Relaxed structures from a DFT study of the coincidence interface of Mo(110) with Al-terminated α-Al2O3(0001)

They can include metastable forms and reference structures, such as a clean host or a free molecule. Learned potentials proposed many of the starting structures, and made any amorphous part.

A slab (Al32Mo49O48), relaxed in r2SCAN with the first 129 atoms held:
129
Lattice="6.3667 5.1451 0 -5.4572 7.7176 0 0 0 29.8344" pbc="T T F"
Mo 5.14 4.799 6.121
Mo 0.596 9.957 6.123
Mo 0.595 2.222 6.13
Mo -3.046 4.812 6.125
Mo -0.31 4.805 6.121
Mo 2.419 4.796 6.118
Mo -3.957 7.379 6.124
Mo -1.228 7.389 6.116
Mo 1.515 7.385 6.123
Mo 4.23 7.377 6.117
Mo -2.138 9.946 6.115
Mo 1.511 3.51 8.247
Mo -2.143 6.095 8.239
Mo 0.584 6.091 8.215
Mo 3.333 6.09 8.241
Mo -0.33 8.673 8.245
Mo -0.311 0.95 8.25
Mo -1.215 3.516 8.254
Mo 4.247 3.517 8.252
Mo -3.051 8.668 8.259
Mo 2.418 8.671 8.253
Mo 1.503 11.239 8.261
Mo -0.336 4.788 10.446
Mo 2.392 4.792 10.413
Mo 1.512 7.401 10.427
Mo 0.592 2.218 10.538
Mo -3.03 4.805 10.506
Mo 5.136 4.791 10.517
Mo -3.969 7.373 10.465
Mo -1.211 7.38 10.453
Mo 4.276 7.37 10.493
Mo 0.601 9.95 10.53
Mo -2.142 9.972 10.542
Mo 3.284 5.948 12.548
Mo 0.592 6.149 12.506
Mo -2.149 6.006 12.72
Mo -2.939 8.546 12.659
Mo 2.523 8.616 12.739
Mo 1.514 11.277 12.689
Mo 4.228 3.49 12.795
Mo 1.468 3.593 12.801
Mo -0.307 8.693 12.793
Mo -0.207 1.007 12.901
Mo -1.226 3.479 12.888
Mo 1.743 2.034 14.634
Mo 1.524 7.196 14.588
Mo -0.475 5.538 14.723
Mo 4.124 6.62 14.657
Mo 1.042 9.954 14.715
Al 0.015 0.056 15.544
Al -2.727 3.99 15.533
Al -1.035 8.473 15.535
Al 1.83 4.583 15.571
O 4.749 5.119 16.338
O -0.03 7.112 16.319
O 1.725 11.51 16.322
O 0.618 1.59 16.439
O 2.657 3.196 16.365
O -2.059 5.476 16.358
O 2.431 6.147 16.388
O -2.557 8.276 16.4
O -0.3 9.947 16.42
O 0.227 4.422 16.489
O 4.455 7.764 16.471
O 2.048 8.926 16.457
Al 4.197 3.56 17.225
Al -3.091 6.734 17.215
Al -0.34 2.882 17.304
Al 1.452 7.399 17.386
Al 2.095 1.748 17.65
Al -0.664 5.582 17.698
Al 3.917 6.29 17.656
Al 1.162 10.13 17.666
O 3.348 4.697 18.516
O -1.655 6.895 18.55
O -3.925 7.874 18.54
O 0.151 11.419 18.548
O -0.911 1.476 18.585
O 1.076 3.033 18.59
O -1.195 4.032 18.595
O -3.635 5.329 18.555
O 0.897 5.988 18.583
O 2.881 7.534 18.611
O 0.62 8.548 18.582
O -1.821 9.841 18.57
Al 1.759 4.572 19.421
Al 6.302 5.22 19.419
Al -0.991 8.436 19.421
Al 3.566 9.08 19.44
Al -0.32 2.821 19.894
Al 4.229 3.46 19.859
Al -3.055 6.677 19.854
Al 1.498 7.323 19.93
O 4.903 4.992 20.736
O -2.372 8.206 20.733
O 0.529 1.436 20.759
O -1.9 2.711 20.802
O 2.652 3.363 20.774
O 0.36 4.355 20.75
O -2.207 5.303 20.762
O 2.349 5.936 20.766
O -4.632 6.567 20.772
O -0.089 7.211 20.79
O 2.177 8.856 20.757
O -0.382 9.803 20.757
Al 2.065 1.749 21.764
Al -0.668 5.609 21.778
Al 3.884 6.249 21.779
Al 1.152 10.114 21.774
Al 1.767 4.516 22.031
Al 6.315 5.156 22.022
Al -0.962 8.37 22.028
Al 3.584 9.014 22.045
O 1.262 3.009 22.899
O -1.278 4.211 22.942
O 3.269 4.853 22.936
O 0.793 5.734 22.926
O 5.342 6.372 22.92
O -1.468 6.87 22.91
O 3.076 7.509 22.918
O -4.007 8.069 22.925
O 0.539 8.711 22.936
O -1.938 9.59 22.911
O 2.608 10.235 22.926
O 0.353 11.372 22.901
Al -0.393 2.783 23.079
Al 4.154 3.426 23.068
Al -3.124 6.644 23.077
Al 1.422 7.287 23.116

A slab (Al32Mo47O48), relaxed in r2SCAN with the first 127 atoms held:
127
Lattice="6.3667 5.1451 0 -5.4572 7.7176 0 0 0 29.8344" pbc="T T F"
Mo 3.242 4.185 6.302
Mo -1.309 9.322 6.306
Mo 1.418 1.619 6.309
Mo -2.218 4.188 6.305
Mo 0.509 4.185 6.3
Mo -3.125 6.761 6.307
Mo -0.401 6.754 6.293
Mo 2.336 6.758 6.312
Mo 5.069 6.761 6.295
Mo 1.423 9.332 6.305
Mo 0.516 11.914 6.311
Mo -0.394 2.901 8.439
Mo 2.333 2.903 8.421
Mo -1.306 5.469 8.434
Mo 1.424 5.471 8.42
Mo 4.148 5.471 8.446
Mo -4.951 8.046 8.438
Mo -2.208 8.045 8.425
Mo 3.253 8.042 8.422
Mo 0.517 8.052 8.433
Mo -0.4 10.622 8.428
Mo 2.331 10.617 8.431
Mo 2.317 6.768 10.648
Mo 1.437 9.337 10.633
Mo 1.435 1.608 10.661
Mo -2.22 4.195 10.671
Mo 0.51 4.166 10.658
Mo 3.252 4.215 10.673
Mo -0.387 6.735 10.663
Mo -3.126 6.758 10.685
Mo 5.051 6.769 10.715
Mo -1.302 9.352 10.666
Mo 0.508 11.892 10.701
Mo 0.487 8.141 12.848
Mo -0.406 2.904 12.886
Mo 2.335 2.895 12.861
Mo -1.268 5.455 12.875
Mo 1.431 5.461 12.859
Mo 4.096 5.501 12.912
Mo -2.14 8.023 12.889
Mo 3.248 8.049 12.899
Mo -5.014 8.062 12.922
Mo 2.345 10.628 12.884
Mo -0.417 10.673 12.855
Mo 1.602 1.561 14.792
Mo -3.119 6.803 14.83
Mo 1.667 7.079 14.79
Al 1.821 4.384 15.633
Al -0.958 8.307 15.62
Al 3.648 8.895 15.646
Al 6.047 4.979 15.699
O -3.626 5.168 16.345
O 1.157 2.848 16.403
O -1.17 3.966 16.413
O 0.925 5.792 16.382
O -1.648 6.768 16.416
O 0.647 8.388 16.387
O -1.955 9.564 16.373
O 0.165 11.159 16.403
O 3.347 4.6 16.464
O 5.399 6.416 16.456
O 2.925 7.422 16.482
O -4.038 7.797 16.506
Al -0.633 5.453 17.272
Al 3.889 6.091 17.336
Al 1.183 9.96 17.252
Al -3.359 9.334 17.478
Al -0.4 2.705 17.563
Al -1.274 11.075 17.57
Al -3.073 6.566 17.745
Al 1.47 7.241 17.735
O 0.211 4.305 18.544
O 0.651 1.463 18.628
O 2.66 3 18.611
O 4.73 4.935 18.6
O -2.062 5.3 18.601
O 2.467 5.959 18.627
O -0.1 6.873 18.579
O 4.456 7.517 18.599
O -2.547 8.137 18.628
O 2.018 8.828 18.567
O -0.259 9.78 18.554
O 1.726 11.368 18.593
Al 1.794 4.402 19.443
Al 0.866 12.77 19.45
Al -0.931 8.277 19.456
Al 3.623 8.905 19.452
Al -0.676 5.514 19.896
Al 3.869 6.159 19.913
Al 1.131 10.027 19.883
Al 2.027 1.661 19.977
O 1.192 3.051 20.799
O -1.357 3.991 20.77
O 3.182 4.63 20.779
O 0.893 5.629 20.808
O 5.442 6.271 20.825
O -1.528 6.896 20.789
O 3.017 7.546 20.786
O -4.098 7.842 20.782
O 0.458 8.493 20.758
O -1.829 9.485 20.816
O 2.714 10.13 20.801
O 0.286 11.395 20.786
Al -0.342 2.734 21.81
Al -3.068 6.585 21.8
Al 1.48 7.233 21.795
Al -1.25 11.091 21.801
Al 1.776 4.469 22.06
Al 6.323 5.111 22.066
Al -0.954 8.327 22.059
Al 3.593 8.972 22.053
O 0.465 1.471 22.942
O -1.8 2.61 22.949
O -2.268 5.329 22.93
O 2.28 5.974 22.931
O 0.024 7.112 22.944
O -0.448 9.83 22.934
O 2.748 3.246 22.953
O 0.274 4.131 22.967
O 4.82 4.769 22.967
O -4.525 6.465 22.951
O -2.457 7.989 22.964
O 2.091 8.631 22.954
Al -0.612 5.558 23.098
Al 3.936 6.198 23.105
Al 1.207 10.056 23.102
Al -3.34 9.412 23.152

A slab (Al32Mo46O48), relaxed in r2SCAN with the first 126 atoms held:
126
Lattice="6.3667 5.1451 0 -5.4572 7.7176 0 0 0 29.8344" pbc="T T F"
Mo 4.965 4.627 6.531
Mo 4.054 7.197 6.518
Mo 0.414 2.061 6.534
Mo -3.221 4.632 6.529
Mo -0.493 4.634 6.526
Mo 2.231 4.629 6.532
Mo -4.127 7.207 6.526
Mo -1.391 7.215 6.524
Mo 1.328 7.205 6.527
Mo -2.309 9.765 6.522
Mo 0.417 9.776 6.528
Mo -0.487 0.765 8.649
Mo 1.343 3.338 8.646
Mo 2.24 8.495 8.646
Mo 4.066 3.344 8.659
Mo -1.398 3.354 8.654
Mo -2.321 5.92 8.657
Mo 0.414 5.917 8.653
Mo 3.151 5.913 8.658
Mo -3.215 8.487 8.663
Mo -0.496 8.494 8.664
Mo 1.327 11.064 8.655
Mo -0.472 4.636 10.845
Mo 0.406 2.056 10.868
Mo 2.259 4.635 10.885
Mo 4.955 4.6 10.897
Mo -3.217 4.659 10.884
Mo -4.139 7.215 10.935
Mo -1.414 7.208 10.917
Mo 1.324 7.206 10.875
Mo 4.056 7.185 10.875
Mo -2.312 9.762 10.94
Mo 0.434 9.795 10.9
Mo -1.453 3.445 13.016
Mo -0.483 0.776 13.077
Mo 1.373 3.35 13.073
Mo 4.062 3.337 13.144
Mo 0.424 5.897 13.062
Mo 3.159 5.916 13.095
Mo -2.351 5.985 13.084
Mo -0.538 8.465 13.118
Mo 2.246 8.525 13.053
Mo 1.286 11.074 13.107
Mo -3.238 8.52 13.186
Mo 1.306 7.317 14.936
Mo -0.199 2.546 14.954
Al 1.843 4.379 15.763
Al 3.559 8.939 15.767
Al 0.901 12.691 15.836
Al -1.106 8.265 15.866
O 0.928 5.776 16.441
O -0.878 1.287 16.498
O -1.16 3.873 16.472
O 3.393 4.641 16.481
O -1.595 6.704 16.501
O 2.893 7.409 16.499
O -3.895 7.841 16.521
O -1.875 9.678 16.496
O 2.708 10.27 16.482
O 0.234 11.216 16.469
O 1.11 2.925 16.573
O 0.582 8.399 16.574
Al -0.627 5.473 17.36
Al 3.91 6.113 17.376
Al -3.351 9.316 17.419
Al 1.19 9.991 17.378
Al -3.07 6.565 17.631
Al -1.253 11.083 17.614
Al -0.324 2.754 17.865
Al 1.495 7.259 17.861
O 4.771 4.976 18.629
O -2.038 5.295 18.646
O 0.675 1.466 18.706
O 2.666 3.035 18.658
O 0.226 4.337 18.653
O 2.501 5.964 18.684
O -0.065 6.876 18.686
O 4.462 7.537 18.662
O -2.517 8.168 18.665
O 2.031 8.824 18.678
O -0.232 9.82 18.654
O 1.766 11.382 18.657
Al 1.836 4.414 19.533
Al -0.924 8.295 19.519
Al 3.631 8.948 19.538
Al 0.911 12.762 19.514
Al -0.661 5.545 19.977
Al 3.899 6.174 19.983
Al -3.38 9.386 19.989
Al 1.153 10.043 19.97
O -1.333 4.006 20.839
O 3.216 4.649 20.845
O -4.067 7.86 20.848
O 0.479 8.508 20.84
O 1.225 3.059 20.858
O 0.924 5.643 20.884
O 5.47 6.292 20.886
O -1.508 6.914 20.863
O 3.044 7.558 20.86
O -1.804 9.504 20.885
O 2.741 10.144 20.878
O 0.311 11.421 20.851
Al -0.311 2.748 21.875
Al -3.044 6.605 21.869
Al 1.505 7.249 21.871
Al -1.221 11.107 21.87
Al 1.803 4.488 22.134
Al -0.926 8.342 22.129
Al 3.621 8.986 22.133
Al 0.895 12.848 22.127
O 0.491 1.488 23.007
O -1.769 2.625 23.021
O 2.777 3.267 23.019
O 0.3 4.146 23.034
O 4.85 4.788 23.031
O -2.241 5.345 23.004
O 2.31 5.99 23.006
O -4.501 6.48 23.017
O 0.05 7.126 23.02
O -2.428 8.003 23.035
O 2.118 8.647 23.033
O -0.421 9.848 23.004
Al -0.586 5.573 23.178
Al 3.966 6.214 23.178
Al -3.311 9.429 23.189
Al 1.233 10.072 23.184

A slab (Al32Mo46O48), relaxed in r2SCAN with the first 126 atoms held:
126
Lattice="6.3667 5.1451 0 -5.4572 7.7176 0 0 0 29.8344" pbc="T T F"
Mo 4.525 6.292 6.57
Mo -0.032 11.427 6.57
Mo 0.876 1.129 6.573
Mo -0.024 3.718 6.569
Mo 2.709 3.733 6.572
Mo -3.682 6.273 6.561
Mo -0.936 6.287 6.57
Mo 1.804 6.306 6.559
Mo -1.85 8.858 6.574
Mo 0.879 8.863 6.562
Mo 3.612 8.859 6.566
Mo -0.941 2.433 8.694
Mo 1.791 2.43 8.702
Mo -1.85 5.006 8.69
Mo 0.877 4.994 8.698
Mo 3.604 5 8.691
Mo -2.749 7.583 8.699
Mo -0.023 7.572 8.693
Mo 2.697 7.572 8.696
Mo -0.931 10.145 8.692
Mo 1.799 10.149 8.699
Mo 0.888 12.723 8.695
Mo 0.883 1.165 10.933
Mo -0.026 3.742 10.933
Mo 2.7 3.693 10.942
Mo -3.665 6.278 10.943
Mo -0.926 6.293 10.916
Mo 1.79 6.288 10.931
Mo 4.524 6.298 10.936
Mo -1.849 8.834 10.932
Mo 0.886 8.857 10.95
Mo 3.618 8.87 10.947
Mo -0.038 11.435 10.921
Mo -0.976 2.428 13.139
Mo 1.779 2.439 13.109
Mo -1.854 5.031 13.121
Mo 0.824 4.982 13.088
Mo -2.7 7.635 13.097
Mo -0.004 7.584 13.105
Mo 1.852 10.147 13.137
Mo 0.931 12.763 13.129
Mo 3.506 4.929 13.166
Mo 2.703 7.589 13.151
Mo -0.88 10.13 13.163
Mo 4.38 6.115 15.091
Mo 0.062 11.555 15.101
Al -4.23 8.093 15.568
Al -0.898 8.437 15.817
Al -2.733 3.946 15.868
Al 1.903 4.511 15.905
O -4.572 6.471 16.427
O -2.576 8.158 16.433
O 0.287 4.376 16.541
O -2.074 5.427 16.519
O 2.587 6.072 16.536
O -0.002 7.092 16.491
O 4.534 7.675 16.525
O 0.689 1.647 16.601
O 2.737 3.159 16.624
O 2.063 8.882 16.582
O -0.273 9.977 16.567
O 4.786 4.956 16.733
Al -0.287 2.887 17.423
Al 1.526 7.357 17.39
Al -3.036 6.629 17.46
Al 4.18 3.446 17.601
Al -0.571 5.618 17.619
Al 2.094 1.77 17.808
Al 1.214 10.054 17.775
Al 3.937 6.196 17.949
O -1.154 4.003 18.674
O -3.615 5.3 18.705
O 0.963 5.947 18.67
O -1.611 6.86 18.683
O 2.937 7.508 18.741
O -3.872 7.851 18.694
O 0.665 8.507 18.706
O -1.797 9.757 18.744
O -0.866 1.43 18.763
O 1.109 3.014 18.773
O 3.384 4.633 18.816
O 0.2 11.327 18.765
Al -0.009 0.021 19.58
Al -2.734 3.914 19.568
Al 1.748 4.56 19.602
Al -0.929 8.368 19.578
Al -0.28 2.774 20.037
Al -3 6.654 20.033
Al 1.541 7.3 20.019
Al -1.188 11.143 20.119
O 0.575 1.399 20.933
O -1.857 2.678 20.943
O 0.395 4.317 20.91
O 4.952 4.957 20.925
O -2.156 5.266 20.896
O 2.376 5.914 20.925
O -4.582 6.538 20.938
O -0.04 7.176 20.922
O -2.325 8.167 20.904
O 2.224 8.825 20.891
O -0.339 9.753 20.937
O 2.688 3.305 20.991
Al -0.623 5.574 21.922
Al 3.922 6.216 21.94
Al 1.202 10.073 21.932
Al 2.104 1.712 21.951
Al 1.806 4.471 22.212
Al -0.916 8.339 22.189
Al 3.628 8.979 22.177
Al 0.902 12.842 22.197
O 1.297 2.972 23.091
O -1.241 4.18 23.084
O 3.31 4.819 23.11
O 0.83 5.697 23.083
O 5.38 6.339 23.089
O -1.421 6.832 23.055
O 3.126 7.48 23.065
O -3.963 8.029 23.104
O 0.589 8.671 23.09
O -1.89 9.548 23.098
O 2.658 10.199 23.071
O 0.394 11.332 23.066
Al -0.361 2.752 23.248
Al -3.075 6.606 23.243
Al 1.472 7.247 23.241
Al 4.195 3.39 23.262

A slab (Al32Mo46O48), relaxed in r2SCAN with the first 126 atoms held:
126
Lattice="6.3667 5.1451 0 -5.4572 7.7176 0 0 0 29.8344" pbc="T T F"
Mo 4.955 4.598 6.621
Mo 4.052 7.166 6.608
Mo 0.421 2.041 6.622
Mo -3.232 4.594 6.618
Mo -0.5 4.612 6.618
Mo 2.228 4.61 6.609
Mo -4.143 7.173 6.62
Mo -1.407 7.193 6.625
Mo 1.32 7.175 6.612
Mo -2.314 9.747 6.611
Mo 0.402 9.744 6.616
Mo -0.502 0.73 8.741
Mo -1.412 3.321 8.742
Mo 1.324 3.303 8.728
Mo 4.055 3.313 8.741
Mo -2.321 5.898 8.749
Mo 0.412 5.884 8.738
Mo 3.136 5.892 8.739
Mo -0.504 8.465 8.749
Mo 2.229 8.472 8.733
Mo 1.33 11.038 8.736
Mo -3.223 8.462 8.76
Mo -0.47 4.606 10.937
Mo 0.399 2.035 10.959
Mo -3.224 4.642 10.973
Mo 2.268 4.589 10.967
Mo 4.945 4.578 10.957
Mo 4.04 7.15 10.959
Mo -4.152 7.185 11.008
Mo -1.417 7.173 11.01
Mo 1.312 7.178 10.967
Mo -2.329 9.721 11.034
Mo 0.401 9.777 10.984
Mo -1.462 3.394 13.069
Mo 0.445 5.864 13.137
Mo 2.246 8.518 13.103
Mo 1.43 3.3 13.174
Mo 3.134 5.771 13.172
Mo 5.831 5.831 13.156
Mo -2.331 5.982 13.156
Mo -3.261 8.526 13.246
Mo 1.23 11.041 13.198
Mo -0.564 8.621 13.274
Mo -1.209 10.743 14.446
Mo -0.198 2.556 14.983
Mo 1.361 7.304 14.951
Al 1.78 4.397 15.771
Al 3.565 8.919 15.756
Al 0.921 12.701 15.783
Al -1.088 8.17 15.854
O -1.853 9.696 16.398
O 0.168 11.172 16.363
O -0.874 1.255 16.535
O -1.172 3.85 16.528
O 3.375 4.588 16.487
O 0.916 5.771 16.523
O -1.616 6.657 16.529
O 2.899 7.386 16.533
O -3.894 7.821 16.532
O 2.687 10.24 16.494
O 1.108 2.919 16.629
O 0.563 8.361 16.617
Al -0.644 5.438 17.398
Al 3.907 6.096 17.377
Al -3.36 9.306 17.408
Al 1.169 9.944 17.365
Al -3.091 6.53 17.629
Al -1.264 11.094 17.701
Al -0.337 2.725 17.882
Al 1.475 7.214 17.866
O 4.763 4.939 18.631
O -2.508 8.167 18.639
O -0.253 9.809 18.646
O 1.725 11.362 18.629
O 0.673 1.439 18.724
O 2.663 3.008 18.67
O 0.205 4.308 18.699
O -2.064 5.275 18.676
O 2.497 5.928 18.703
O -0.08 6.847 18.722
O 4.452 7.503 18.696
O 2.008 8.798 18.698
Al -0.935 8.265 19.531
Al 3.614 8.922 19.549
Al 0.903 12.744 19.522
Al 1.817 4.392 19.553
Al -0.677 5.519 20
Al 3.881 6.158 19.999
Al -3.393 9.362 19.996
Al 1.143 10.014 19.973
O -4.075 7.83 20.848
O 1.216 3.034 20.874
O -1.351 3.982 20.863
O 3.204 4.625 20.858
O 0.909 5.62 20.911
O 5.458 6.263 20.893
O -1.526 6.895 20.878
O 3.027 7.534 20.881
O 0.463 8.489 20.851
O -1.817 9.481 20.89
O 2.723 10.124 20.891
O 0.299 11.395 20.852
Al -0.325 2.725 21.888
Al -3.058 6.58 21.882
Al 1.49 7.226 21.889
Al -1.235 11.083 21.878
Al -0.943 8.319 22.139
Al 3.606 8.961 22.148
Al 0.881 12.823 22.132
Al 1.79 4.464 22.153
O 0.477 1.462 23.013
O -1.782 2.599 23.037
O 2.766 3.242 23.033
O 4.837 4.763 23.037
O -2.256 5.322 23.019
O 2.296 5.966 23.028
O -4.516 6.458 23.025
O 0.033 7.104 23.034
O -2.444 7.982 23.046
O 2.103 8.624 23.049
O -0.436 9.825 23.012
O 0.287 4.12 23.053
Al -0.599 5.547 23.19
Al 3.953 6.188 23.197
Al -3.327 9.407 23.204
Al 1.219 10.049 23.19

A slab (Al32Mo47O48), relaxed in r2SCAN with the first 127 atoms held:
127
Lattice="6.3667 5.1451 0 -5.4572 7.7176 0 0 0 29.8344" pbc="T T F"
Mo 4.525 4.746 6.367
Mo 3.611 7.315 6.365
Mo -0.018 2.168 6.38
Mo -0.935 4.749 6.372
Mo 1.794 4.744 6.377
Mo -4.568 7.321 6.373
Mo -1.837 7.333 6.381
Mo 0.891 7.32 6.376
Mo -2.741 9.891 6.361
Mo -0.024 9.899 6.379
Mo 2.704 9.882 6.374
Mo -1.838 3.468 8.502
Mo 0.899 3.458 8.488
Mo 3.622 3.46 8.508
Mo -2.754 6.035 8.504
Mo -0.023 6.032 8.495
Mo 2.711 6.031 8.503
Mo 5.436 6.031 8.493
Mo -3.665 8.603 8.515
Mo -0.937 8.605 8.502
Mo 1.802 8.608 8.499
Mo 0.887 11.181 8.495
Mo -0.044 2.177 10.721
Mo -0.911 4.748 10.714
Mo 4.526 4.729 10.741
Mo 1.797 4.762 10.723
Mo -4.567 7.341 10.75
Mo -1.844 7.305 10.748
Mo 0.884 7.321 10.745
Mo 3.621 7.311 10.731
Mo -0.01 9.888 10.74
Mo 2.708 9.912 10.75
Mo -2.753 9.897 10.758
Mo -1.841 3.531 12.945
Mo 0.972 3.497 12.937
Mo 3.635 3.487 12.943
Mo -2.793 6.04 12.931
Mo -0.018 6.029 12.95
Mo 2.728 6.049 12.929
Mo 5.442 6.062 12.951
Mo -3.726 8.58 12.969
Mo -1.005 8.551 12.957
Mo 1.854 8.626 12.987
Mo 0.834 11.141 12.981
Mo -0.361 2.602 14.844
Mo 0.996 7.416 14.919
Mo -0.115 9.692 14.947
Al -2.17 7.955 15.421
Al 0.894 12.697 15.62
Al 1.796 4.381 15.66
Al 3.496 8.949 15.696
O -1.86 9.582 16.334
O 0.89 5.784 16.38
O 5.485 6.377 16.428
O 2.858 7.396 16.425
O -3.829 7.861 16.354
O 1.082 2.909 16.487
O -1.211 3.863 16.451
O 3.347 4.586 16.456
O -1.637 6.666 16.468
O 2.705 10.281 16.517
O 0.241 11.224 16.462
O 0.624 8.518 16.611
Al -0.637 5.459 17.298
Al 3.881 6.104 17.277
Al -3.357 9.374 17.371
Al 1.239 10.007 17.471
Al 4.195 3.398 17.634
Al -3.045 6.535 17.671
Al -0.347 2.741 17.77
Al 1.485 7.272 17.786
O 0.672 1.453 18.631
O 2.66 3.019 18.598
O 0.214 4.323 18.601
O 4.756 4.968 18.585
O -2.04 5.291 18.645
O 2.485 5.964 18.63
O -0.073 6.878 18.637
O 4.454 7.524 18.615
O -2.531 8.175 18.599
O 1.766 11.411 18.638
O 2.027 8.824 18.705
O -0.242 9.856 18.654
Al 1.815 4.418 19.473
Al -0.927 8.293 19.456
Al 3.642 8.927 19.514
Al 0.888 12.782 19.483
Al -0.664 5.546 19.931
Al 3.881 6.173 19.918
Al -3.394 9.374 19.948
Al 1.145 10.032 19.996
O 1.214 3.053 20.801
O -1.34 4.004 20.81
O 3.203 4.641 20.788
O 0.915 5.641 20.839
O 5.46 6.284 20.83
O -1.52 6.915 20.822
O 3.042 7.55 20.834
O -4.077 7.86 20.81
O 0.467 8.501 20.814
O -1.817 9.5 20.839
O 0.303 11.425 20.826
O 2.734 10.15 20.872
Al -0.321 2.745 21.828
Al -3.05 6.602 21.843
Al 1.497 7.246 21.836
Al -1.235 11.105 21.829
Al 1.793 4.484 22.078
Al 6.34 5.125 22.091
Al -0.938 8.337 22.084
Al 3.615 8.987 22.112
O 0.48 1.486 22.959
O -1.774 2.62 22.987
O 2.765 3.264 22.97
O 0.295 4.14 22.986
O 4.834 4.788 22.988
O -2.245 5.344 22.984
O 2.296 5.982 22.964
O -4.512 6.48 22.992
O 0.039 7.123 22.981
O -2.438 8.003 22.997
O 2.109 8.644 23.008
O -0.431 9.845 22.961
Al -0.587 5.567 23.143
Al 3.95 6.214 23.133
Al -3.322 9.428 23.144
Al 1.223 10.069 23.166

A slab (Al32Mo47O48), relaxed in r2SCAN with the first 127 atoms held:
127
Lattice="6.3667 5.1451 0 -5.4572 7.7176 0 0 0 29.8344" pbc="T T F"
Mo 3.235 5.456 6.391
Mo -1.312 10.627 6.387
Mo -1.31 2.89 6.403
Mo 1.42 2.896 6.403
Mo -2.217 5.467 6.396
Mo 0.516 5.476 6.396
Mo 5.966 5.456 6.394
Mo -3.127 8.039 6.396
Mo -0.393 8.049 6.402
Mo 2.333 8.039 6.393
Mo 1.421 10.621 6.399
Mo 0.52 1.61 8.521
Mo -0.407 4.178 8.525
Mo 2.331 4.181 8.522
Mo 5.057 4.183 8.532
Mo -4.037 6.759 8.524
Mo -1.311 6.755 8.53
Mo 1.425 6.754 8.517
Mo 4.162 6.766 8.519
Mo -2.223 9.323 8.525
Mo 0.503 9.326 8.507
Mo 3.234 9.333 8.518
Mo -1.303 2.907 10.733
Mo -0.406 8.027 10.748
Mo 2.326 8.044 10.737
Mo 1.407 2.89 10.763
Mo -2.212 5.48 10.778
Mo 0.508 5.459 10.764
Mo 3.245 5.469 10.753
Mo 5.965 5.472 10.779
Mo -3.123 8.059 10.779
Mo -1.308 10.606 10.757
Mo 1.44 10.624 10.757
Mo 0.537 1.59 12.932
Mo 2.378 4.142 12.943
Mo 1.488 6.809 12.942
Mo 0.402 9.284 12.944
Mo -0.373 4.227 13.016
Mo 5.137 4.195 13.031
Mo -4.049 6.705 13.025
Mo -1.304 6.733 12.989
Mo 4.178 6.787 12.98
Mo -2.253 9.259 12.972
Mo 3.246 9.348 12.987
Mo 3.26 5.392 14.882
Mo 0.702 5.715 14.944
Mo 1.458 10.219 14.887
Al 1.436 3.112 15.368
Al 0.026 0.126 15.637
Al -0.88 8.502 15.707
Al -2.53 3.96 15.792
O 0.696 1.683 16.334
O 4.772 5.06 16.422
O 0.052 7.095 16.411
O -1.802 2.557 16.533
O 2.795 3.093 16.47
O 0.336 4.277 16.45
O 2.491 6.196 16.544
O -4.555 6.492 16.474
O -2.406 8.239 16.522
O 2.153 8.999 16.522
O -0.131 9.975 16.485
O -1.965 5.455 16.56
Al -2.955 6.743 17.343
Al -0.305 2.845 17.436
Al 4.267 3.521 17.353
Al 1.555 7.448 17.398
Al 3.964 6.304 17.715
Al -3.217 9.447 17.699
Al -0.57 5.595 17.755
Al 1.258 10.144 17.811
O -0.822 1.45 18.638
O 1.165 3 18.648
O 3.446 4.686 18.621
O 0.983 5.981 18.646
O -3.832 7.902 18.619
O -1.083 4.032 18.683
O -3.552 5.343 18.685
O -1.551 6.897 18.685
O 2.97 7.567 18.691
O 0.712 8.552 18.653
O -1.701 9.836 18.666
O 0.246 11.424 18.653
Al 0.035 0.081 19.511
Al -2.698 3.941 19.538
Al 1.843 4.567 19.468
Al -0.885 8.434 19.528
Al -0.213 2.824 19.992
Al -2.95 6.684 19.964
Al 1.598 7.319 19.988
Al -1.136 11.19 19.964
O 0.626 1.438 20.846
O 0.461 4.356 20.824
O 5.004 5 20.83
O 2.447 5.941 20.842
O -2.274 8.214 20.837
O -1.8 2.714 20.88
O 2.742 3.355 20.859
O -2.105 5.302 20.861
O -4.531 6.579 20.87
O 0.018 7.221 20.882
O 2.272 8.857 20.85
O -0.281 9.81 20.854
Al 2.164 1.755 21.857
Al -0.566 5.612 21.865
Al 3.982 6.255 21.861
Al 1.252 10.116 21.87
Al -2.683 3.874 22.136
Al 1.869 4.52 22.098
Al -5.411 7.734 22.118
Al -0.862 8.378 22.129
O 1.361 3.017 22.983
O -1.177 4.214 23.03
O 3.367 4.858 23.015
O 0.894 5.734 23.003
O 5.44 6.381 23.01
O -1.367 6.873 23.002
O 3.178 7.513 23.002
O -3.909 8.077 23.022
O 0.639 8.717 23.035
O -1.839 9.598 23.011
O 2.709 10.242 23.02
O 0.451 11.378 22.998
Al -0.291 2.788 23.183
Al -3.023 6.651 23.173
Al 1.522 7.289 23.181
Al -1.205 11.152 23.17
